Relaxed structures from a DFT study of these cases:
- atomic H on the Rh(111) surface; 1.8 H atoms/nm²
- subsurface interstitial H under the Rh(111) surface; 1.8 H atoms/nm²
- inward diffusion of H at the Rh(111) surface; 1.8 H atoms/nm²
- outward diffusion of H at the Rh(111) surface; 1.8 H atoms/nm²
- the transition state for diffusion of H into the Rh(111) surface; 1.8 H atoms/nm²

They can include metastable forms, forms that only their symmetry keeps from distorting, and reference structures, such as a clean host or a free molecule. Many lattices were held, and may come from another functional. Learned potentials proposed many of the starting structures, and made any amorphous part.

A slab (1 H and 54 Rh atoms), relaxed in rev-vdW-DF2 with the first 18 atoms held:
55
Lattice="8.0755 0 0 -4.0377 6.9936 0 0 0 24.5" pbc="T T F"
Rh 1.346 0.777 5.5
Rh 4.038 0.777 5.5
Rh 6.73 0.777 5.5
Rh 0 3.108 5.5
Rh 2.692 3.108 5.5
Rh 5.384 3.108 5.5
Rh -1.346 5.439 5.5
Rh 1.346 5.439 5.5
Rh 4.038 5.439 5.5
Rh 0 0 7.698
Rh 2.692 0 7.698
Rh 5.384 0 7.698
Rh -1.346 2.331 7.698
Rh 1.346 2.331 7.698
Rh 4.038 2.331 7.698
Rh -2.692 4.662 7.698
Rh 0 4.662 7.698
Rh 2.692 4.662 7.698
Rh 0 1.554 9.878
Rh 2.692 1.553 9.874
Rh 5.384 1.554 9.878
Rh -1.346 3.885 9.878
Rh 1.346 3.885 9.879
Rh 4.038 3.885 9.879
Rh -2.691 6.217 9.874
Rh -0.001 6.217 9.874
Rh 2.692 6.217 9.879
Rh 1.346 0.777 12.085
Rh 4.037 0.777 12.084
Rh 6.729 0.777 12.091
Rh -0.001 3.108 12.091
Rh 2.692 3.108 12.084
Rh 5.384 3.108 12.091
Rh -1.346 5.439 12.084
Rh 1.345 5.439 12.084
Rh 4.038 5.439 12.084
Rh 0 0.003 14.27
Rh 2.692 0 14.264
Rh 5.384 0.003 14.27
Rh -1.346 2.331 14.281
Rh 1.343 2.33 14.27
Rh 4.04 2.33 14.27
Rh -2.69 4.661 14.27
Rh -0.002 4.661 14.27
Rh 2.692 4.663 14.267
Rh 2.691 1.554 16.421
Rh 1.356 3.892 16.418
Rh 4.026 3.892 16.418
Rh -2.692 6.217 16.421
Rh -0.001 6.217 16.421
Rh 2.692 6.204 16.418
Rh 0.029 1.537 16.462
Rh 5.354 1.537 16.462
Rh -1.346 3.92 16.462
H -1.346 2.333 17.409

A slab (1 H and 54 Rh atoms), relaxed in rev-vdW-DF2 with the first 18 atoms held:
55
Lattice="8.0755 0 0 -4.0377 6.9936 0 0 0 24.5" pbc="T T F"
Rh 1.346 0.777 5.5
Rh 4.038 0.777 5.5
Rh 6.73 0.777 5.5
Rh 0 3.108 5.5
Rh 2.692 3.108 5.5
Rh 5.384 3.108 5.5
Rh -1.346 5.439 5.5
Rh 1.346 5.439 5.5
Rh 4.038 5.439 5.5
Rh 0 0 7.698
Rh 2.692 0 7.698
Rh 5.384 0 7.698
Rh -1.346 2.331 7.698
Rh 1.346 2.331 7.698
Rh 4.038 2.331 7.698
Rh -2.692 4.662 7.698
Rh 0 4.662 7.698
Rh 2.692 4.662 7.698
Rh 0 1.553 9.878
Rh 2.691 1.555 9.876
Rh 5.384 1.555 9.876
Rh -1.347 3.886 9.878
Rh 1.347 3.886 9.878
Rh 4.038 3.885 9.876
Rh -2.692 6.217 9.876
Rh 0 6.216 9.876
Rh 2.692 6.217 9.876
Rh 1.346 0.777 12.086
Rh 4.038 0.777 12.083
Rh 6.73 0.777 12.086
Rh 0 3.108 12.089
Rh 2.692 3.108 12.086
Rh 5.384 3.108 12.086
Rh -1.346 5.439 12.086
Rh 1.346 5.439 12.086
Rh 4.038 5.439 12.084
Rh -1.343 2.332 14.266
Rh 1.344 2.332 14.266
Rh 4.038 2.343 14.262
Rh 0 4.659 14.266
Rh 2.694 4.664 14.273
Rh 5.381 4.664 14.273
Rh -1.356 6.987 14.262
Rh 1.357 6.987 14.262
Rh 4.038 6.99 14.273
H 4.039 0.777 15.747
Rh 0 1.544 16.421
Rh -1.354 3.89 16.421
Rh 1.355 3.89 16.421
Rh 4.038 3.894 16.435
Rh -2.699 6.212 16.435
Rh 2.7 6.212 16.435
Rh 2.622 1.594 16.482
Rh 5.454 1.595 16.482
Rh 0 6.135 16.482

A slab (1 H and 54 Rh atoms), relaxed in rev-vdW-DF2 with the first 18 atoms held:
55
Lattice="8.0755 0 0 -4.0377 6.9936 0 0 0 24.5" pbc="T T F"
Rh 1.346 0.777 5.5
Rh 4.038 0.777 5.5
Rh 6.73 0.777 5.5
Rh 0 3.108 5.5
Rh 2.692 3.108 5.5
Rh 5.384 3.108 5.5
Rh -1.346 5.439 5.5
Rh 1.346 5.439 5.5
Rh 4.038 5.439 5.5
Rh 0 0 7.698
Rh 2.692 0 7.698
Rh 5.384 0 7.698
Rh -1.346 2.331 7.698
Rh 1.346 2.331 7.698
Rh 4.038 2.331 7.698
Rh -2.692 4.662 7.698
Rh 0 4.662 7.698
Rh 2.692 4.662 7.698
Rh 0.001 1.555 9.875
Rh 2.691 1.555 9.875
Rh 5.384 1.554 9.883
Rh -1.345 3.886 9.875
Rh 1.346 3.885 9.876
Rh 4.037 3.886 9.875
Rh -2.692 6.217 9.876
Rh 0 6.216 9.875
Rh 2.692 6.216 9.875
Rh 1.346 0.78 12.084
Rh 4.041 0.779 12.077
Rh 6.726 0.779 12.077
Rh 0 3.108 12.09
Rh 2.692 3.108 12.09
Rh 5.384 3.104 12.077
Rh -1.343 5.438 12.084
Rh 1.346 5.439 12.089
Rh 4.035 5.438 12.084
Rh 2.732 0.023 14.248
Rh 8.035 0.023 14.248
Rh 5.384 4.616 14.248
Rh -1.345 2.331 14.285
Rh 1.346 2.333 14.278
Rh 4.037 2.331 14.285
Rh 0.001 4.661 14.278
Rh 2.69 4.661 14.278
Rh 1.346 6.992 14.285
H -2.693 6.216 15.11
Rh 0.003 1.561 16.446
Rh 2.689 1.562 16.446
Rh 5.384 1.554 16.428
Rh -1.338 3.884 16.446
Rh 1.346 3.885 16.427
Rh 4.03 3.884 16.446
Rh 0.005 6.21 16.446
Rh 2.687 6.21 16.446
Rh -2.692 6.217 16.742

A slab (1 H and 54 Rh atoms), relaxed in rev-vdW-DF2 with the first 18 atoms held:
55
Lattice="8.0755 0 0 -4.0377 6.9936 0 0 0 24.5" pbc="T T F"
Rh 1.346 0.777 5.5
Rh 4.038 0.777 5.5
Rh 6.73 0.777 5.5
Rh 0 3.108 5.5
Rh 2.692 3.108 5.5
Rh 5.384 3.108 5.5
Rh -1.346 5.439 5.5
Rh 1.346 5.439 5.5
Rh 4.038 5.439 5.5
Rh 0 0 7.698
Rh 2.692 0 7.698
Rh 5.384 0 7.698
Rh -1.346 2.331 7.698
Rh 1.346 2.331 7.698
Rh 4.038 2.331 7.698
Rh -2.692 4.662 7.698
Rh 0 4.662 7.698
Rh 2.692 4.662 7.698
Rh 0 1.554 9.877
Rh 2.691 1.553 9.877
Rh 5.384 1.553 9.877
Rh -1.345 3.885 9.877
Rh 1.345 3.885 9.877
Rh 4.038 3.885 9.879
Rh -2.692 6.217 9.877
Rh 0 6.216 9.869
Rh 2.692 6.217 9.877
Rh 1.337 0.782 12.091
Rh 4.038 0.812 12.073
Rh 6.738 0.782 12.091
Rh 0 3.098 12.091
Rh 2.691 3.108 12.096
Rh 5.385 3.108 12.096
Rh -1.376 5.422 12.073
Rh 1.377 5.422 12.074
Rh 4.038 5.44 12.096
H -0.002 6.216 13.119
Rh 0 -0.001 14.283
Rh 2.67 0.013 14.313
Rh 5.406 0.013 14.313
Rh -1.346 2.332 14.283
Rh 1.347 2.332 14.283
Rh 4.038 2.339 14.291
Rh 0.001 4.637 14.313
Rh 2.699 4.659 14.291
Rh 5.378 4.659 14.291
Rh 0 1.554 16.442
Rh 2.692 1.559 16.451
Rh 5.383 1.559 16.451
Rh -1.351 3.883 16.451
Rh 1.35 3.883 16.451
Rh 4.038 3.885 16.456
Rh -2.696 6.214 16.451
Rh 0 6.216 16.465
Rh 2.695 6.214 16.451

A slab (1 H and 54 Rh atoms), relaxed in rev-vdW-DF2 with the first 18 atoms held:
55
Lattice="8.0755 0 0 -4.0377 6.9936 0 0 0 24.5" pbc="T T F"
Rh 1.346 0.777 5.5
Rh 4.038 0.777 5.5
Rh 6.73 0.777 5.5
Rh 0 3.108 5.5
Rh 2.692 3.108 5.5
Rh 5.384 3.108 5.5
Rh -1.346 5.439 5.5
Rh 1.346 5.439 5.5
Rh 4.038 5.439 5.5
Rh 0 0 7.698
Rh 2.692 0 7.698
Rh 5.384 0 7.698
Rh -1.346 2.331 7.698
Rh 1.346 2.331 7.698
Rh 4.038 2.331 7.698
Rh -2.692 4.662 7.698
Rh 0 4.662 7.698
Rh 2.692 4.662 7.698
Rh 0.002 1.555 9.881
Rh 2.691 1.555 9.881
Rh 5.384 1.552 9.87
Rh -1.345 3.885 9.874
Rh 1.346 3.883 9.881
Rh 4.037 3.884 9.875
Rh -2.692 6.217 9.874
Rh 0.002 6.217 9.87
Rh 2.69 6.217 9.87
Rh 1.346 0.781 12.1
Rh 4.032 0.78 12.101
Rh 6.736 0.78 12.101
Rh 5.384 3.023 12.068
Rh 0.004 3.106 12.101
Rh 2.688 3.106 12.1
Rh 1.346 5.432 12.101
Rh -1.272 5.482 12.067
Rh 3.965 5.482 12.067
H -2.691 4.663 12.657
Rh 0.001 0.005 14.297
Rh 2.693 0.005 14.297
Rh 5.384 0 14.29
Rh -1.341 2.329 14.297
Rh 1.347 2.331 14.291
Rh 4.034 2.329 14.297
Rh 0.005 4.66 14.297
Rh 2.688 4.66 14.297
Rh -2.691 4.663 14.413
Rh 5.384 1.554 16.45
Rh 0 6.216 16.45
Rh 2.692 6.216 16.45
Rh 0.001 1.555 16.46
Rh 2.691 1.555 16.46
Rh -1.322 3.872 16.479
Rh 1.346 3.884 16.46
Rh 4.014 3.872 16.478
Rh -2.692 6.244 16.478

A slab (1 H and 54 Rh atoms), relaxed in rev-vdW-DF2 with the first 18 atoms held:
55
Lattice="8.0755 0 0 -4.0377 6.9936 0 0 0 24.5" pbc="T T F"
Rh 1.346 0.777 5.5
Rh 4.038 0.777 5.5
Rh 6.73 0.777 5.5
Rh 0 3.108 5.5
Rh 2.692 3.108 5.5
Rh 5.384 3.108 5.5
Rh -1.346 5.439 5.5
Rh 1.346 5.439 5.5
Rh 4.038 5.439 5.5
Rh 0 0 7.698
Rh 2.692 0 7.698
Rh 5.384 0 7.698
Rh -1.346 2.331 7.698
Rh 1.346 2.331 7.698
Rh 4.038 2.331 7.698
Rh -2.692 4.662 7.698
Rh 0 4.662 7.698
Rh 2.692 4.662 7.698
Rh 0 1.554 9.876
Rh 2.692 1.554 9.876
Rh 5.384 1.553 9.878
Rh -1.345 3.886 9.878
Rh 1.346 3.885 9.876
Rh 4.037 3.886 9.878
Rh -2.692 6.217 9.876
Rh -0.001 6.217 9.876
Rh 2.692 6.217 9.876
Rh 1.346 0.777 12.088
Rh 4.037 0.777 12.087
Rh 6.731 0.777 12.087
Rh 0.001 3.108 12.087
Rh 2.691 3.108 12.087
Rh 5.384 3.108 12.072
Rh -1.346 5.441 12.087
Rh 1.346 5.439 12.087
Rh 4.038 5.441 12.087
Rh 0.002 0.001 14.276
Rh 2.69 0.001 14.276
Rh 5.384 0 14.268
Rh -1.347 2.332 14.268
Rh 1.346 2.329 14.276
Rh 4.039 2.332 14.268
Rh -2.692 4.661 14.267
Rh 0 4.663 14.268
Rh 2.691 4.663 14.268
Rh 5.384 1.55 16.418
Rh -0.027 1.57 16.448
Rh 2.719 1.57 16.448
Rh -1.342 3.888 16.418
Rh 1.346 3.898 16.425
Rh 4.034 3.887 16.418
Rh -2.692 6.185 16.448
Rh 0.011 6.21 16.425
Rh 2.681 6.21 16.425
H 1.346 0.777 17.417

A slab (1 H and 54 Rh atoms), relaxed in rev-vdW-DF2 with the first 18 atoms held:
55
Lattice="8.0755 0 0 -4.0377 6.9936 0 0 0 24.5" pbc="T T F"
Rh 1.346 0.777 5.5
Rh 4.038 0.777 5.5
Rh 6.73 0.777 5.5
Rh 0 3.108 5.5
Rh 2.692 3.108 5.5
Rh 5.384 3.108 5.5
Rh -1.346 5.439 5.5
Rh 1.346 5.439 5.5
Rh 4.038 5.439 5.5
Rh 0 0 7.698
Rh 2.692 0 7.698
Rh 5.384 0 7.698
Rh -1.346 2.331 7.698
Rh 1.346 2.331 7.698
Rh 4.038 2.331 7.698
Rh -2.692 4.662 7.698
Rh 0 4.662 7.698
Rh 2.692 4.662 7.698
Rh -0.001 1.555 9.878
Rh 2.692 1.555 9.878
Rh 5.384 1.555 9.88
Rh -1.346 3.885 9.88
Rh 1.346 3.877 9.87
Rh 4.038 3.885 9.88
Rh -2.692 6.216 9.878
Rh -0.007 6.221 9.87
Rh 2.699 6.221 9.87
Rh 1.346 5.439 11.996
Rh 1.346 0.777 12.096
Rh 4.034 0.782 12.091
Rh 6.734 0.782 12.091
Rh -0.002 3.102 12.091
Rh 2.694 3.102 12.091
Rh 5.384 3.108 12.095
Rh -1.352 5.441 12.091
Rh 4.044 5.441 12.091
H 1.346 5.439 13.729
Rh 0.006 0.003 14.283
Rh 2.686 0.003 14.283
Rh 5.384 0.081 14.33
Rh -1.346 2.331 14.286
Rh 1.346 2.324 14.283
Rh 4.037 2.331 14.286
Rh -0.07 4.622 14.33
Rh 2.762 4.622 14.33
Rh -2.692 4.663 14.287
Rh 0.003 1.552 16.446
Rh 2.689 1.552 16.446
Rh -2.692 6.22 16.446
Rh 5.384 1.567 16.477
Rh -1.358 3.879 16.477
Rh 1.346 3.88 16.46
Rh 4.049 3.879 16.477
Rh -0.005 6.219 16.46
Rh 2.696 6.219 16.46

A slab (1 H and 54 Rh atoms), relaxed in rev-vdW-DF2 with the first 18 atoms held:
55
Lattice="8.0755 0 0 -4.0377 6.9936 0 0 0 24.5" pbc="T T F"
Rh 1.346 0.777 5.5
Rh 4.038 0.777 5.5
Rh 6.73 0.777 5.5
Rh 0 3.108 5.5
Rh 2.692 3.108 5.5
Rh 5.384 3.108 5.5
Rh -1.346 5.439 5.5
Rh 1.346 5.439 5.5
Rh 4.038 5.439 5.5
Rh 0 0 7.698
Rh 2.692 0 7.698
Rh 5.384 0 7.698
Rh -1.346 2.331 7.698
Rh 1.346 2.331 7.698
Rh 4.038 2.331 7.698
Rh -2.692 4.662 7.698
Rh 0 4.662 7.698
Rh 2.692 4.662 7.698
Rh -0.001 1.555 9.878
Rh 2.693 1.555 9.878
Rh 5.384 1.554 9.876
Rh -1.346 3.885 9.876
Rh 1.346 3.885 9.876
Rh 4.037 3.885 9.876
Rh -2.692 6.216 9.878
Rh -0.001 6.217 9.876
Rh 2.693 6.217 9.876
Rh 1.346 0.777 12.091
Rh 4.038 0.777 12.086
Rh 6.73 0.777 12.086
Rh 0 3.108 12.086
Rh 2.692 3.108 12.086
Rh 5.384 3.108 12.084
Rh -1.346 5.44 12.086
Rh 1.346 5.439 12.084
Rh 4.038 5.44 12.086
Rh 0.002 0.001 14.266
Rh 2.69 0.001 14.266
Rh 5.384 0.013 14.263
Rh 1.346 2.329 14.267
Rh 4.041 2.333 14.273
Rh 6.727 2.333 14.273
Rh -0.011 4.656 14.263
Rh 2.703 4.656 14.263
Rh 5.384 4.659 14.272
H 1.346 5.439 15.762
Rh -0.011 1.561 16.421
Rh 2.703 1.561 16.421
Rh 5.384 1.561 16.435
Rh -1.352 3.882 16.435
Rh 4.044 3.882 16.435
Rh -2.692 6.204 16.421
Rh 1.346 3.8 16.483
Rh -0.073 6.259 16.482
Rh 2.766 6.259 16.482
